Relaxed structures: Au3TaSe4

In Au3TaSe4, one Au atom in 12 was replaced by Mg or Cd. All runs used one cell of 32 atoms, in which the atoms and the lattice relaxed.

Au3TaSe4 (P-43m), relaxed in GAM (VASP):
{"group": "P-43m", "cell": {"a": 6.236}, "sites": [["Au", "3c", 0, 0.5, 0.5], ["Se", "4e", 0.2679, 0.2679, 0.2679], ["Ta", "1b", 0.5, 0.5, 0.5]]}

Mg substituting for Au in Au3TaSe4 (P-43m), 1 in 12, relaxed in r2SCAN (VASP):
{"group": "I-42m", "cell": {"a": 12.076, "c": 12.497}, "sites": [["Au", "2a", 0, 0, 0], ["Au", "4c", 0, 0.5, 0], ["Au", "16j", 0.0069, 0.2489, 0.2507], ["Mg", "2b", 0, 0, 0.5], ["Se", "8i", 0.1132, 0.1132, 0.6339], ["Se", "8i", 0.1207, 0.1207, 0.1263], ["Se", "16j", 0.1165, 0.3799, 0.8673], ["Ta", "4d", 0, 0.5, 0.25], ["Ta", "4e", 0, 0, 0.2371]]}

Mg substituting for Au in Au3TaSe4 (P-43m), 1 in 12, relaxed in PBEsol (VASP):
{"group": "I-42m", "cell": {"a": 11.95, "c": 12.339}, "sites": [["Au", "2a", 0, 0, 0], ["Au", "4c", 0, 0.5, 0], ["Au", "16j", 0.0064, 0.2493, 0.2497], ["Mg", "2b", 0, 0, 0.5], ["Se", "8i", 0.1153, 0.1153, 0.6347], ["Se", "8i", 0.1222, 0.1222, 0.1248], ["Se", "16j", 0.1181, 0.3789, 0.8688], ["Ta", "4d", 0, 0.5, 0.25], ["Ta", "4e", 0, 0, 0.2367]]}

Mg substituting for Au in Au3TaSe4 (P-43m), 1 in 12, relaxed in GAM (VASP):
{"group": "I-42m", "cell": {"a": 12.386, "c": 12.862}, "sites": [["Au", "2a", 0, 0, 0], ["Au", "4c", 0, 0.5, 0], ["Au", "16j", 0.0057, 0.2489, 0.2505], ["Mg", "2b", 0, 0, 0.5], ["Se", "8i", 0.1096, 0.1096, 0.6351], ["Se", "8i", 0.1175, 0.1175, 0.1294], ["Se", "16j", 0.1144, 0.3831, 0.8641], ["Ta", "4d", 0, 0.5, 0.25], ["Ta", "4e", 0, 0, 0.2377]]}

Cd substituting for Au in Au3TaSe4 (P-43m), 1 in 12, relaxed in r2SCAN (VASP):
{"group": "I-42m", "cell": {"a": 12.104, "c": 12.568}, "sites": [["Au", "2a", 0, 0, 0], ["Au", "4c", 0, 0.5, 0], ["Au", "16j", 0.0069, 0.2502, 0.2468], ["Cd", "2b", 0, 0, 0.5], ["Se", "8i", 0.1153, 0.1153, 0.6414], ["Se", "8i", 0.1207, 0.1207, 0.1251], ["Se", "16j", 0.1174, 0.3819, 0.8672], ["Ta", "4d", 0, 0.5, 0.25], ["Ta", "4e", 0, 0, 0.2352]]}

Cd substituting for Au in Au3TaSe4 (P-43m), 1 in 12, relaxed in PBEsol (VASP):
{"group": "I-42m", "cell": {"a": 11.989, "c": 12.347}, "sites": [["Au", "2a", 0, 0, 0], ["Au", "4c", 0, 0.5, 0], ["Au", "16j", 0.0061, 0.2504, 0.2472], ["Cd", "2b", 0, 0, 0.5], ["Se", "8i", 0.1177, 0.1177, 0.6396], ["Se", "8i", 0.1218, 0.1218, 0.1248], ["Se", "16j", 0.1186, 0.3803, 0.8689], ["Ta", "4d", 0, 0.5, 0.25], ["Ta", "4e", 0, 0, 0.2372]]}

Cd substituting for Au in Au3TaSe4 (P-43m), 1 in 12, relaxed in GAM (VASP):
{"group": "I-42m", "cell": {"a": 12.381, "c": 13.075}, "sites": [["Au", "2a", 0, 0, 0], ["Au", "4c", 0, 0.5, 0], ["Au", "16j", 0.0049, 0.2504, 0.2434], ["Cd", "2b", 0, 0, 0.5], ["Se", "8i", 0.1111, 0.1111, 0.6467], ["Se", "8i", 0.1182, 0.1182, 0.1258], ["Se", "16j", 0.1136, 0.3836, 0.3634], ["Ta", "4d", 0, 0.5, 0.25], ["Ta", "4e", 0, 0, 0.2321]]}
